Relaxed structures from a DFT study of La on Hf's site in a stack of amorphous HfO2 and amorphous SiO2 between TiN(001) electrodes with 1.7 more O per nm²

They can include metastable forms and reference structures, such as a clean host or a free molecule. Learned potentials proposed many of the starting structures, and made any amorphous part.

A periodic cell (Hf34LaN65O122Si24Ti65), relaxed in r2SCAN:
311
Lattice="10.79 0 0 0 10.79 0 -0.2897 2.055 31.5144" pbc="T T T"
N 10.585 1.146 0.001
N 5.56 4.425 0.031
N 0.588 7.729 0.016
N 8.884 9.413 0.041
N 2.272 10.226 0.039
N 6.41 0.297 0.054
N 3.96 1.952 0.059
N 8.08 2.749 0.11
N 9.723 5.282 0.086
Ti 1.027 5.7 0.148
N 7.209 6.885 0.087
N 4.709 8.555 0.073
Ti 4.334 10.633 0.086
Ti 5.987 2.338 0.171
Ti 3.51 4.022 0.152
Ti 5.139 6.499 0.157
Ti 2.672 8.148 0.151
N 8.5 0.694 2.104
Ti 10.568 1.107 2.076
N 1.836 1.524 2.079
Ti 3.887 1.92 2.137
N 6.004 2.348 2.133
Ti 8.136 2.759 2.13
N 10.152 3.185 2.096
Ti 1.395 3.55 2.138
N 3.501 4.011 2.13
N 7.656 4.833 2.115
Ti 9.691 5.258 2.13
N 1.001 5.673 2.12
Ti 3.079 6.084 2.136
N 5.167 6.505 2.136
Ti 7.271 6.928 2.137
N 9.309 7.338 2.104
Ti 0.54 7.771 2.144
N 2.658 8.169 2.122
N 6.834 8.993 2.102
Ti 8.901 9.416 2.12
N 0.175 9.833 2.073
Ti 2.227 10.278 2.128
N 4.338 10.654 2.12
Ti 6.444 0.271 2.153
Ti 5.619 4.434 2.17
Ti 4.772 8.592 2.161
N 10.563 1.114 4.236
Ti 6.004 2.345 4.23
N 1.421 3.599 4.241
Ti 3.493 4.021 4.231
N 9.725 5.259 4.243
Ti 1.017 5.687 4.216
Ti 5.154 6.507 4.235
N 0.595 7.758 4.236
Ti 2.669 8.161 4.237
Ti 6.842 8.999 4.239
N 8.905 9.409 4.234
Ti 0.179 9.829 4.236
N 2.255 10.248 4.237
Ti 4.338 10.66 4.233
N 6.421 11.063 4.247
Ti 8.494 0.7 4.301
Ti 1.84 1.528 4.278
N 3.912 1.941 4.251
N 8.077 2.765 4.251
Ti 10.138 3.18 4.29
N 5.583 4.429 4.251
Ti 7.663 4.835 4.283
N 3.085 6.095 4.266
N 7.245 6.916 4.258
Ti 9.315 7.33 4.288
N 4.758 8.58 4.252
N 5.996 2.349 6.342
Ti 1.4 3.617 6.349
N 3.491 4.028 6.339
Ti 5.576 4.445 6.33
Ti 9.73 5.266 6.345
N 5.168 6.509 6.35
Ti 0.602 7.765 6.335
Ti 4.773 8.572 6.34
Ti 8.914 9.396 6.345
Ti 2.257 10.246 6.342
Ti 6.429 11.039 6.338
N 8.493 0.688 6.375
Ti 10.57 1.093 6.381
N 1.835 1.535 6.365
Ti 3.908 1.964 6.395
Ti 8.063 2.773 6.381
N 10.134 3.182 6.401
N 7.654 4.839 6.384
N 1.01 5.69 6.371
Ti 3.101 6.095 6.416
Ti 7.233 6.917 6.398
N 9.321 7.331 6.397
N 2.683 8.174 6.364
N 6.842 8.99 6.407
N 0.193 9.826 6.385
N 4.341 10.656 6.362
Ti 8.473 0.64 8.432
Ti 1.794 1.545 8.415
Ti 5.994 2.35 8.42
Ti 3.465 4.075 8.398
N 5.553 4.436 8.374
N 9.735 5.249 8.432
Ti 5.17 6.525 8.432
N 0.61 7.761 8.45
N 4.786 8.603 8.429
N 8.941 9.394 8.426
N 2.295 10.262 8.434
Ti 4.37 10.589 8.375
N 3.896 1.946 8.486
Ti 10.146 3.243 8.458
N 1.39 3.644 8.453
Ti 7.641 4.785 8.472
Ti 0.971 5.721 8.476
Ti 9.374 7.327 8.485
Ti 2.684 8.212 8.472
Ti 0.224 9.765 8.505
N 6.402 11.049 8.451
N 10.571 1.091 8.57
N 8.062 2.748 8.597
N 3.095 6.12 8.608
N 7.251 6.906 8.561
Ti 6.849 9.052 8.571
O 5.905 2.452 10.4
O 7.598 4.76 10.502
O 5.202 6.485 10.528
O 2.824 8.148 10.507
O 0.517 9.892 10.499
O 8.527 11.438 10.452
O 1.712 1.915 10.583
Hf 3.884 2.081 10.609
O 3.167 4.062 10.585
O 1.045 5.824 10.626
O 9.261 7.096 10.566
O 7.145 8.9 10.6
O 10.124 3.045 10.665
Hf 3.272 6.196 10.83
Hf 7.201 6.782 10.759
Hf 10.614 0.972 11.009
Hf 7.819 2.733 10.974
O 3.926 10.861 11.146
Hf 1.088 3.903 11.415
Hf 2.246 9.73 11.671
Hf 7.877 10.17 12.033
Hf 10.492 6.995 12.075
O 6.811 1.17 12.462
O 9.354 1.177 12.634
O 4.246 2.282 12.562
O 1.04 11.17 12.56
O 10.548 4.988 12.679
O 2.588 5.421 12.726
O 1.383 8.043 12.671
O 9.42 8.888 12.662
O 7.986 3.528 12.858
O 7.171 6.712 12.864
O 5.131 4.626 13.033
O 6.085 9.563 12.953
Hf 4.873 11.263 13.243
O 1.587 2.953 13.309
O 4.206 7.537 13.392
O 3.093 10.303 13.649
Hf 3.509 3.766 13.756
Hf 6.836 4.87 13.822
Hf 8.05 1.777 14.084
Hf 2.46 7.072 14.081
Hf 5.977 7.927 14.123
O 10.092 6.946 14.185
Hf 1.73 1.02 14.328
O 8.206 10.405 14.382
Hf 10.397 4.897 14.688
Hf 9.693 8.984 14.683
O 3.624 1.816 14.779
O 5.962 11.547 14.947
O 9.631 2.995 15.067
O 6.685 3.188 15.127
O 1.494 5.566 15.139
O 0.081 10.689 15.081
O 5.939 6.177 15.182
O 8.387 5.194 15.547
O 7.864 8.215 15.539
O 1.779 8.449 15.457
O 4.089 4.079 15.697
O 5.255 9.066 15.743
O 8.169 1.437 16.191
O 1.275 1.959 16.234
Hf 5.012 2.147 16.237
Hf 7.05 10.238 16.227
O 3.385 6.885 16.316
Hf 10.207 1.113 16.629
Hf 3.423 9.137 16.639
O 10.207 8.015 16.675
Hf 8.121 3.44 16.8
Hf 4.918 5.583 16.774
O 3.23 11.055 16.823
O 10.503 5.488 16.854
Hf 1.25 6.889 16.88
Hf 8.517 6.748 16.953
O 8.992 10.236 17.227
O 6.138 3.864 17.434
O 6.018 11.518 17.487
O 9.883 2.819 17.717
O 6.59 6.699 17.663
Hf 2.216 1.59 18.068
O 4.087 2.53 18.104
O 1.466 8.576 18.119
O 6.813 9.244 18.143
O 0.482 11.09 18.214
O 8.541 4.92 18.312
Hf 10.288 9.223 18.425
O 4.056 8.875 18.542
Hf -0.015 4.367 18.599
O 4.36 6.055 18.633
O 1.461 5.914 18.687
O 9.022 7.419 18.948
O 7.539 2.106 18.965
O 1.565 3.285 18.973
Hf 5.631 7.808 19.076
Hf 5.845 3.054 19.256
Hf 7.018 10.926 19.253
O 2.767 11.52 19.945
O 8.871 10.394 20.043
Hf 2.923 5.478 20.052
Hf 8.354 5.891 20.145
O 5.41 12.027 20.164
La 2.396 9.057 20.348
O 0.053 8.952 20.447
O 7.042 4.217 20.616
O 4.597 4.341 20.578
O 10.09 4.712 20.555
O 6.3 6.548 20.592
O 6.251 9.343 20.602
O 3.44 7.158 20.828
Si 3.992 11.8 20.934
Si 5.846 5.127 21.286
Si 9.827 9.928 21.268
O 1.675 4.974 21.555
O 4.19 10.355 21.706
Si 0.239 4.409 21.938
O -0.036 11.089 21.902
O 3.847 2.198 22.02
Si 5.727 9.819 22.047
O 8.429 6.252 22.064
O 0.277 2.819 22.219
O 9.085 9.13 22.465
O 6.584 11.103 22.549
O 5.7 5.129 22.874
Si 0.466 12.205 22.962
O 5.64 8.722 23.219
O 10.333 5.051 23.252
O 2.02 11.883 23.322
O 6.567 2.759 23.54
Si 8.931 5.83 23.526
Si 3.408 1.874 23.571
O 0.595 8.481 23.566
Si 9.764 8.607 23.856
O 3.151 9.107 23.917
Si 6.252 12.003 23.879
Si 6.393 4.279 24.089
O 4.65 11.807 24.181
O 7.851 4.926 24.335
O 9.18 7.198 24.347
Si 4.595 8.542 24.438
O 10.476 12.063 24.367
O 3.194 3.141 24.538
Si 1.74 8.843 24.672
O 4.349 6.987 24.8
O 9.566 9.695 25.019
O 7.134 11.458 25.075
O 5.415 4.257 25.38
O 1.287 10.178 25.442
Si -0.191 10.863 25.474
O 1.945 7.615 25.705
Si 3.877 3.91 25.811
O 5.054 9.226 25.833
Si 3.295 6.778 26.041
O 2.982 5.224 26.09
Si 7.194 11.596 26.697
O 10.316 11.379 26.937
O 7.904 2.227 26.969
O 3.823 3.151 27.219
O 7.909 10.235 27.192
O 5.656 11.739 27.205
O 3.977 7.4 27.381
Si 4.902 8.747 27.408
O 8.235 4.824 27.599
O 8.691 7.51 27.61
O 1.747 12.47 27.644
O 10.215 3.033 27.827
Si 8.614 3.283 27.985
Si 0.166 12.395 28.033
O 6.323 8.474 28.083
Si 7.916 8.885 28.113
O 4.177 9.91 28.293
Si 2.867 2.567 28.404
Si 8.554 6.139 28.533
Si 5.026 11.283 28.628
O 3.958 12.397 29.237
O 2.115 3.535 29.425
O 9.82 5.661 29.447
O 8.124 2.922 29.477
O 8.668 9.277 29.484
O -0.051 11.821 29.501
O 7.358 6.526 29.561
O 6.262 11.048 29.594
Ti 8.177 2.779 31.298
Ti 1.633 3.59 31.296
Ti 9.914 5.284 31.27
Ti 8.975 9.36 31.287
Ti 7.314 6.857 31.377
Ti -0.106 11.85 31.35
N 1.158 5.655 31.509
N 2.794 8.143 31.501
Ti 6.533 11.071 31.455

A periodic cell (Hf35N65O122Si24Ti65), relaxed in r2SCAN:
311
Lattice="10.79 0 0 0 10.79 0 -0.2897 2.055 31.5144" pbc="T T T"
N 6.402 0.3 0.045
N 3.951 1.955 0.046
N 5.555 4.428 0.023
N 0.583 7.731 0.014
N 8.874 9.417 0.036
N 2.265 10.23 0.033
N 8.076 2.749 0.103
Ti 3.502 4.024 0.145
N 9.718 5.283 0.075
Ti 1.02 5.704 0.142
Ti 5.135 6.502 0.149
N 7.206 6.889 0.073
Ti 2.664 8.152 0.146
N 4.703 8.558 0.064
Ti 4.327 10.637 0.083
Ti 5.98 2.342 0.165
Ti 6.437 0.275 2.146
N 8.493 0.699 2.1
Ti 10.561 1.114 2.072
N 1.83 1.529 2.073
Ti 3.881 1.926 2.128
N 5.997 2.352 2.127
Ti 8.128 2.761 2.12
N 10.146 3.189 2.089
Ti 1.389 3.553 2.132
N 3.494 4.015 2.122
N 7.65 4.837 2.108
Ti 9.684 5.26 2.126
N 0.995 5.677 2.113
Ti 3.074 6.089 2.129
N 5.161 6.51 2.127
Ti 7.264 6.932 2.124
N 9.302 7.342 2.096
Ti 0.534 7.776 2.139
N 2.651 8.174 2.116
N 6.827 8.997 2.095
Ti 8.892 9.421 2.115
N 0.167 9.837 2.071
Ti 2.221 10.284 2.122
N 4.332 10.659 2.113
Ti 5.615 4.439 2.164
Ti 4.767 8.596 2.155
N 6.414 0.28 4.241
N 10.556 1.12 4.234
N 3.905 1.948 4.246
Ti 5.997 2.351 4.223
N 1.414 3.605 4.233
Ti 3.485 4.025 4.223
N 5.576 4.435 4.244
N 9.718 5.266 4.236
Ti 1.01 5.693 4.212
Ti 5.149 6.513 4.22
N 0.588 7.765 4.23
Ti 2.662 8.169 4.231
N 4.751 8.587 4.244
Ti 6.835 9.005 4.236
N 8.898 9.416 4.228
Ti 0.172 9.837 4.232
N 2.248 10.255 4.232
Ti 4.331 10.669 4.224
Ti 8.486 0.707 4.296
Ti 1.835 1.534 4.274
N 8.07 2.772 4.25
Ti 10.132 3.186 4.284
Ti 7.657 4.843 4.278
N 3.079 6.101 4.261
N 7.238 6.923 4.252
Ti 9.307 7.336 4.278
N 5.988 2.359 6.337
Ti 1.393 3.623 6.344
N 3.484 4.035 6.33
Ti 5.568 4.452 6.322
Ti 9.72 5.272 6.335
N 5.162 6.517 6.338
Ti 0.597 7.774 6.33
Ti 4.764 8.579 6.33
Ti 8.91 9.409 6.339
Ti 2.248 10.255 6.338
Ti 6.425 11.052 6.335
N 8.486 0.698 6.373
Ti 10.559 1.103 6.379
N 1.829 1.543 6.361
Ti 3.905 1.974 6.396
Ti 8.054 2.781 6.393
N 10.127 3.19 6.395
N 7.646 4.848 6.373
N 1.002 5.697 6.362
Ti 3.098 6.103 6.415
Ti 7.222 6.923 6.403
N 9.314 7.34 6.387
N 2.676 8.184 6.354
N 6.835 9 6.395
N 0.186 9.836 6.378
N 4.335 10.666 6.352
Ti 8.462 0.645 8.429
Ti 1.792 1.551 8.408
Ti 5.978 2.359 8.411
Ti 10.144 3.251 8.445
Ti 3.461 4.068 8.386
N 5.546 4.447 8.373
N 9.726 5.26 8.427
Ti 5.167 6.533 8.421
N 0.605 7.772 8.447
Ti 2.678 8.234 8.45
N 4.777 8.612 8.421
N 8.933 9.406 8.426
N 2.29 10.274 8.446
Ti 4.369 10.603 8.357
N 3.888 1.951 8.49
N 1.382 3.652 8.456
Ti 7.634 4.806 8.452
Ti 0.951 5.73 8.451
Ti 9.369 7.344 8.467
Ti 6.839 9.06 8.532
Ti 0.215 9.776 8.483
N 6.395 11.063 8.452
N 10.564 1.103 8.58
N 8.054 2.761 8.611
N 3.085 6.129 8.58
N 7.247 6.92 8.557
O 5.887 2.47 10.425
O 7.594 4.782 10.515
O 2.821 8.16 10.515
O 0.51 9.906 10.514
O 8.527 11.455 10.47
O 1.707 1.927 10.595
Hf 3.881 2.095 10.612
O 3.158 4.062 10.585
O 1.024 5.833 10.632
O 5.193 6.501 10.551
O 9.259 7.114 10.569
O 7.141 8.919 10.612
O 10.123 3.053 10.687
Hf 3.256 6.189 10.732
Hf 7.189 6.808 10.722
Hf 7.804 2.782 10.915
Hf 10.608 0.983 11.007
O 3.943 10.875 11.206
Hf 1.088 3.903 11.396
Hf 2.241 9.75 11.632
Hf 10.498 6.992 12.045
Hf 7.878 10.168 12.017
O 6.805 1.157 12.485
O 4.177 2.289 12.601
O 1.084 11.213 12.562
O 9.38 1.121 12.678
O 10.532 4.997 12.671
O 2.609 5.459 12.714
O 1.373 8.094 12.657
O 9.409 8.87 12.684
O 7.986 3.509 12.858
O 7.19 6.71 12.877
O 6.091 9.559 12.981
O 5.135 4.623 13.083
Hf 4.876 11.267 13.239
O 1.555 3.019 13.363
O 4.231 7.588 13.577
O 3.115 10.31 13.73
Hf 3.497 3.8 13.802
Hf 6.86 4.873 13.811
Hf 2.44 7.083 14.008
Hf 8.058 1.766 14.058
Hf 6.067 7.926 14.144
O 10.205 6.948 14.223
Hf 1.756 1.032 14.328
O 8.218 10.393 14.427
Hf 10.476 4.862 14.661
Hf 9.732 8.979 14.675
O 3.621 1.873 14.852
O 5.957 11.559 14.977
O 9.656 2.989 15.078
O 0.124 10.682 15.082
O 6.708 3.216 15.154
O 1.581 5.546 15.152
O 5.997 6.171 15.243
O 8.451 5.205 15.527
O 1.813 8.407 15.489
O 7.936 8.188 15.567
O 4.138 4.115 15.755
O 5.358 9.067 15.789
O 8.173 1.457 16.197
O 1.272 1.997 16.242
Hf 5.064 2.186 16.251
Hf 7.089 10.273 16.252
O 3.437 6.888 16.434
Hf 3.5 9.115 16.519
Hf 10.205 1.116 16.597
O 10.286 8.016 16.73
Hf 8.162 3.484 16.754
Hf 4.976 5.598 16.827
O 3.189 10.991 16.812
O 10.55 5.455 16.851
Hf 1.309 6.831 16.853
Hf 8.607 6.74 16.954
O 9.028 10.236 17.226
O 6.18 3.83 17.512
O 6.078 11.557 17.547
O 9.854 2.787 17.736
O 6.686 6.682 17.741
Hf 2.207 1.575 18.014
O 4.074 2.499 18.119
O 0.51 11.056 18.15
O 1.539 8.513 18.216
O 6.857 9.252 18.15
O 8.592 4.919 18.311
Hf 10.291 9.246 18.449
Hf -0.005 4.312 18.619
O 1.536 5.799 18.64
O 4.068 8.958 18.551
O 4.396 6.179 18.713
O 1.49 3.152 19.048
O 9.118 7.425 19.006
Hf 5.69 7.836 19.076
O 7.544 2.04 19.2
Hf 5.829 2.98 19.311
Hf 7.049 10.896 19.32
Hf 2.477 9.115 19.878
O 2.716 11.265 19.872
O 8.993 10.243 19.996
Hf 2.909 5.633 20.087
Hf 8.357 5.888 20.14
O 5.329 11.916 20.14
O 0.445 9.229 20.454
O 7.006 4.238 20.583
O 4.546 4.405 20.591
O 10.108 4.738 20.568
O 6.26 6.589 20.629
O 6.285 9.301 20.619
O 3.095 7.48 20.723
Si 3.921 11.637 20.893
Si 5.835 5.143 21.284
Si 9.991 9.956 21.261
O 1.686 5.064 21.561
O 4.102 10.163 21.608
O 3.74 2.066 21.932
Si 0.256 4.483 21.967
Si 5.663 9.739 22.042
O 10.563 11.261 21.974
O 8.377 6.202 22.061
O 0.334 2.912 22.305
O 9.276 8.998 22.344
O 6.483 11.059 22.52
O 5.695 5.121 22.871
Si 0.419 12.284 23.039
O 5.614 8.664 23.227
O 10.34 5.14 23.263
O 1.957 11.856 23.346
Si 3.353 1.842 23.527
O 6.523 2.731 23.489
Si 8.895 5.836 23.535
O 0.632 8.396 23.66
Si 9.807 8.578 23.835
Si 6.2 11.979 23.855
O 3.173 9.138 24.029
Si 6.378 4.245 24.078
O 4.597 11.789 24.143
O 7.843 4.883 24.327
O 9.102 7.224 24.333
O 3.186 3.155 24.446
Si 4.602 8.511 24.485
O 10.473 12.153 24.464
O 4.33 6.954 24.814
Si 1.756 8.836 24.751
O 9.541 9.75 24.901
O 7.088 11.448 25.048
O 5.396 4.213 25.362
O 1.245 10.177 25.472
Si -0.225 10.873 25.487
Si 3.846 3.875 25.77
O 1.972 7.627 25.806
O 5.126 9.159 25.869
O 2.967 5.194 26.08
Si 3.304 6.745 26.081
Si 7.162 11.567 26.679
O 7.868 2.201 26.955
O 10.259 11.319 26.968
O 3.768 3.077 27.15
O 7.877 10.197 27.15
O 5.625 11.702 27.183
O 4.03 7.333 27.412
Si 4.931 8.699 27.446
O 8.225 4.807 27.584
O 8.691 7.494 27.606
O 1.703 12.426 27.634
O 10.185 2.998 27.799
Si 8.587 3.261 27.971
Si 0.125 12.36 28.038
O 6.338 8.457 28.15
Si 7.927 8.874 28.117
O 4.175 9.867 28.295
Si 2.833 2.527 28.376
Si 8.553 6.119 28.528
Si 5.008 11.257 28.618
O 3.932 12.37 29.207
O 2.107 3.515 29.396
O 9.82 5.642 29.436
O 8.105 2.912 29.466
O 8.691 9.29 29.469
O -0.077 11.814 29.512
O 7.359 6.505 29.556
O 6.252 11.053 29.578
Ti 8.167 2.78 31.292
Ti 1.632 3.588 31.279
Ti 9.91 5.282 31.269
Ti 8.971 9.363 31.286
Ti 7.312 6.857 31.37
Ti 6.526 11.075 31.446
Ti -0.116 11.856 31.363
N 10.288 3.203 31.508
N 1.153 5.656 31.5
N 2.787 8.147 31.494

A periodic cell (Hf34LaN65O122Si24Ti65), relaxed in HSE06:
311
Lattice="10.79 0 0 0 10.79 0 -0.2897 2.055 31.5144" pbc="T T T"
N 10.59 1.161 0.044
N 1.446 3.587 0.042
N 6.4 0.294 0.079
N 3.944 1.954 0.087
N 5.554 4.434 0.066
N 9.716 5.297 0.135
N 7.207 6.867 0.149
N 0.58 7.734 0.056
N 4.691 8.553 0.117
N 8.879 9.411 0.074
N 2.271 10.241 0.087
Ti 4.329 10.627 0.141
Ti 5.98 2.311 0.218
N 8.066 2.76 0.152
Ti 3.496 4.038 0.195
Ti 1.054 5.724 0.197
Ti 5.081 6.511 0.201
Ti 2.659 8.132 0.193
N 8.49 0.7 2.126
Ti 10.585 1.093 2.112
N 1.83 1.528 2.101
Ti 8.159 2.762 2.145
N 10.145 3.191 2.103
N 7.651 4.823 2.131
N 0.99 5.674 2.144
Ti 3.076 6.073 2.124
Ti 7.265 6.922 2.147
N 9.307 7.346 2.122
N 2.646 8.172 2.139
N 6.826 9 2.105
N 0.163 9.834 2.076
N 4.341 10.653 2.143
Ti 6.424 0.29 2.182
Ti 3.855 1.923 2.152
N 5.997 2.352 2.157
Ti 1.377 3.521 2.185
N 3.495 4.01 2.155
Ti 5.639 4.441 2.21
Ti 9.652 5.276 2.158
N 5.161 6.506 2.159
Ti 0.523 7.795 2.194
Ti 4.793 8.587 2.204
Ti 8.869 9.404 2.163
Ti 2.233 10.313 2.158
N 10.557 1.12 4.241
Ti 5.999 2.311 4.221
N 8.07 2.774 4.244
N 1.42 3.603 4.239
Ti 3.492 4.042 4.227
N 9.72 5.254 4.238
Ti 1.053 5.718 4.209
Ti 5.099 6.524 4.227
N 0.58 7.761 4.234
Ti 6.855 9.027 4.233
N 8.908 9.412 4.24
Ti 0.151 9.807 4.208
N 2.247 10.246 4.243
Ti 4.366 10.669 4.228
Ti 8.446 0.732 4.343
Ti 1.853 1.527 4.311
N 3.901 1.945 4.257
Ti 10.13 3.206 4.303
N 5.565 4.432 4.258
Ti 7.626 4.803 4.304
N 3.087 6.099 4.278
N 7.238 6.916 4.257
Ti 9.343 7.299 4.33
Ti 2.633 8.139 4.266
N 4.745 8.585 4.256
N 6.415 11.053 4.252
N 5.991 2.348 6.334
Ti 1.376 3.575 6.309
N 3.486 4.03 6.321
Ti 5.595 4.473 6.297
Ti 9.696 5.281 6.31
N 5.159 6.512 6.329
Ti 0.605 7.792 6.285
Ti 4.786 8.557 6.303
Ti 8.89 9.375 6.322
Ti 2.237 10.297 6.313
Ti 6.43 11.041 6.318
N 8.493 0.685 6.363
Ti 10.588 1.081 6.364
N 1.829 1.544 6.358
Ti 3.874 1.987 6.403
Ti 8.07 2.781 6.379
N 10.122 3.186 6.404
N 7.65 4.841 6.386
N 1.003 5.696 6.365
Ti 3.138 6.072 6.448
Ti 7.193 6.909 6.397
N 9.312 7.33 6.401
N 2.682 8.178 6.357
N 6.839 8.998 6.41
N 0.18 9.822 6.392
N 4.336 10.659 6.354
N 5.545 4.444 8.347
Ti 4.405 10.589 8.332
Ti 8.43 0.675 8.386
Ti 1.809 1.529 8.374
Ti 5.977 2.314 8.397
Ti 10.156 3.296 8.424
N 1.385 3.649 8.423
Ti 3.468 4.082 8.369
Ti 7.601 4.744 8.438
N 9.73 5.244 8.41
Ti 0.993 5.734 8.437
Ti 5.137 6.545 8.405
Ti 9.407 7.296 8.439
N 0.606 7.772 8.425
Ti 2.639 8.221 8.424
N 4.787 8.609 8.388
N 8.945 9.396 8.398
N 2.294 10.267 8.394
N 6.393 11.048 8.442
N 10.579 1.084 8.537
N 3.89 1.94 8.467
N 7.245 6.907 8.528
Ti 0.17 9.745 8.502
N 8.064 2.756 8.583
N 3.087 6.133 8.586
Ti 6.863 9.086 8.567
O 5.901 2.446 10.362
O 0.505 9.899 10.446
O 8.521 11.446 10.413
O 1.707 1.924 10.548
O 7.584 4.759 10.459
O 5.193 6.505 10.502
O 9.257 7.096 10.529
O 2.812 8.164 10.458
O 7.143 8.909 10.548
Hf 3.873 2.091 10.581
O 10.129 3.054 10.623
O 3.161 4.071 10.555
O 1.039 5.826 10.59
Hf 7.193 6.777 10.706
Hf 3.26 6.205 10.771
Hf 7.811 2.733 10.936
Hf 10.607 0.987 10.954
O 3.922 10.872 11.117
Hf 1.093 3.912 11.384
Hf 2.248 9.747 11.627
Hf 10.485 7.004 12.04
Hf 7.88 10.181 12.003
O 6.81 1.169 12.44
O 4.245 2.281 12.534
O 1.034 11.173 12.509
O 9.344 1.17 12.587
O 1.385 8.05 12.626
O 9.408 8.886 12.639
O 10.562 5.002 12.655
O 2.607 5.433 12.696
O 7.979 3.523 12.821
O 7.17 6.709 12.829
O 6.094 9.564 12.922
O 5.143 4.617 13.018
Hf 4.882 11.269 13.219
O 1.601 2.958 13.273
O 4.212 7.564 13.421
O 3.088 10.32 13.6
Hf 3.52 3.767 13.732
Hf 6.844 4.873 13.795
Hf 2.453 7.087 14.042
Hf 8.06 1.78 14.053
Hf 6.002 7.93 14.102
O 10.114 6.959 14.154
Hf 1.731 1.025 14.281
O 8.207 10.41 14.358
Hf 10.411 4.917 14.665
Hf 9.69 8.989 14.661
O 3.63 1.816 14.755
O 5.969 11.552 14.93
O 9.635 3.015 15.028
O 0.084 10.692 15.041
O 6.711 3.193 15.102
O 1.507 5.585 15.114
O 5.958 6.178 15.162
O 8.408 5.209 15.521
O 7.88 8.219 15.524
O 1.817 8.445 15.453
O 4.117 4.073 15.674
O 5.287 9.074 15.723
O 8.191 1.442 16.162
O 1.29 1.929 16.209
Hf 5.025 2.147 16.22
Hf 7.067 10.252 16.221
O 3.404 6.877 16.333
Hf 10.223 1.102 16.609
Hf 3.466 9.123 16.612
O 10.221 8.01 16.657
Hf 8.146 3.453 16.751
O 10.524 5.482 16.834
Hf 4.939 5.577 16.758
O 3.261 11.038 16.819
Hf 8.536 6.75 16.944
Hf 1.272 6.885 16.87
O 9.013 10.227 17.196
O 6.164 3.842 17.417
O 6.048 11.533 17.481
O 9.886 2.816 17.68
O 6.605 6.7 17.651
Hf 2.234 1.566 18.047
O 4.099 2.526 18.082
O 1.454 8.548 18.131
O 6.818 9.251 18.147
O 0.492 11.076 18.187
O 8.562 4.922 18.288
Hf 10.29 9.217 18.42
O 4.066 8.848 18.52
Hf -0.001 4.35 18.578
O 4.395 6.026 18.629
O 1.489 5.876 18.66
O 1.559 3.248 18.942
O 9.041 7.41 18.938
O 7.541 2.079 19.015
Hf 5.644 7.794 19.07
Hf 5.856 3.041 19.245
Hf 7.011 10.92 19.273
O 2.775 11.508 19.935
Hf 2.942 5.467 20.043
O 8.87 10.38 20.049
Hf 8.37 5.875 20.134
O 5.397 12.025 20.174
La 2.414 9.049 20.306
O 0.08 8.99 20.446
O 10.103 4.706 20.54
O 7.055 4.218 20.594
O 4.616 4.332 20.58
O 6.314 6.541 20.585
O 6.23 9.344 20.617
O 3.434 7.151 20.803
Si 3.983 11.794 20.942
Si 5.865 5.12 21.279
Si 9.839 9.941 21.273
O 1.681 4.947 21.532
O 4.172 10.351 21.716
Si 0.241 4.412 21.932
O -0.057 11.115 21.924
O 3.828 2.188 22.027
O 8.427 6.235 22.052
Si 5.706 9.817 22.064
O 0.246 2.831 22.255
O 9.114 9.128 22.468
O 6.566 11.09 22.584
O 5.721 5.112 22.866
Si 0.448 12.219 22.992
O 10.348 5.085 23.236
O 5.615 8.72 23.234
O 2.002 11.909 23.351
Si 8.932 5.833 23.516
Si 3.399 1.883 23.582
O 6.572 2.748 23.562
O 0.597 8.467 23.608
Si 9.768 8.608 23.87
Si 6.243 11.999 23.91
O 3.144 9.107 23.963
Si 6.401 4.272 24.094
O 4.639 11.819 24.196
O 7.862 4.918 24.328
O 9.16 7.203 24.338
O 10.47 12.058 24.4
O 3.201 3.153 24.546
Si 4.588 8.538 24.465
Si 1.736 8.834 24.713
O 4.342 6.985 24.823
O 9.564 9.694 25.033
O 7.117 11.469 25.118
O 5.418 4.258 25.382
O 1.278 10.169 25.476
Si -0.194 10.857 25.504
O 1.948 7.609 25.747
Si 3.883 3.909 25.825
O 5.059 9.213 25.858
O 2.994 5.221 26.119
Si 3.299 6.775 26.07
Si 7.195 11.591 26.74
O 7.9 2.219 27.028
O 10.321 11.37 26.97
O 3.813 3.138 27.227
O 7.915 10.232 27.234
O 5.664 11.724 27.256
O 3.988 7.392 27.406
Si 4.911 8.738 27.431
O 8.248 4.82 27.66
O 8.704 7.505 27.671
O 1.74 12.462 27.688
O 10.21 3.015 27.877
Si 8.614 3.276 28.039
O 6.332 8.465 28.101
Si 0.162 12.378 28.08
Si 7.919 8.88 28.154
O 4.185 9.894 28.319
Si 2.87 2.557 28.425
Si 8.563 6.136 28.592
Si 5.022 11.267 28.669
O 3.955 12.388 29.258
O 8.124 2.928 29.532
O 2.126 3.525 29.454
O 9.818 5.665 29.518
O 8.654 9.272 29.535
O 7.358 6.525 29.609
O -0.048 11.815 29.552
O 6.241 11.033 29.652
Ti 8.163 2.783 31.342
Ti 1.653 3.593 31.303
Ti 9.926 5.284 31.33
Ti 8.989 9.348 31.319
Ti 7.276 6.842 31.408
Ti -0.129 11.841 31.401
N 2.792 8.149 31.483
Ti 6.544 11.12 31.496
